Relaxed structures: Zn2CdSb2P4

In Zn2CdSb2P4, one Cd atom in 4 was replaced by Cu or Ga. All runs used one cell of 36 atoms, in which the atoms and the lattice relaxed.

Cu substituting for Cd in Zn2CdSb2P4 (P-42m), 1 in 4, relaxed in PBE:
{"group": "I-42m", "cell": {"a": 12.046, "c": 12.181}, "sites": [["Cd", "2b", 0, 0, 0.5], ["Cd", "4c", 0, 0.5, 0], ["Cu", "2a", 0, 0, 0], ["P", "8i", 0.1239, 0.1239, 0.3582], ["P", "8i", 0.1251, 0.1251, 0.8847], ["P", "16j", 0.1279, 0.3704, 0.6361], ["Sb", "4d", 0, 0.5, 0.25], ["Sb", "4e", 0, 0, 0.2317], ["Sb", "8i", 0.2452, 0.2452, 0.4988], ["Zn", "16j", 0.0042, 0.2477, 0.758]]}

Ga substituting for Cd in Zn2CdSb2P4 (P-42m), 1 in 4, relaxed in PBE:
{"group": "I-42m", "cell": {"a": 12.021, "c": 12.424}, "sites": [["Cd", "2b", 0, 0, 0.5], ["Cd", "4c", 0, 0.5, 0], ["Ga", "2a", 0, 0, 0], ["P", "8i", 0.119, 0.119, 0.8761], ["P", "8i", 0.1299, 0.1299, 0.3673], ["P", "16j", 0.1252, 0.3673, 0.636], ["Sb", "4d", 0, 0.5, 0.25], ["Sb", "4e", 0, 0, 0.2548], ["Sb", "8i", 0.2475, 0.2475, 0.0027], ["Zn", "16j", 0.0083, 0.2493, 0.247]]}
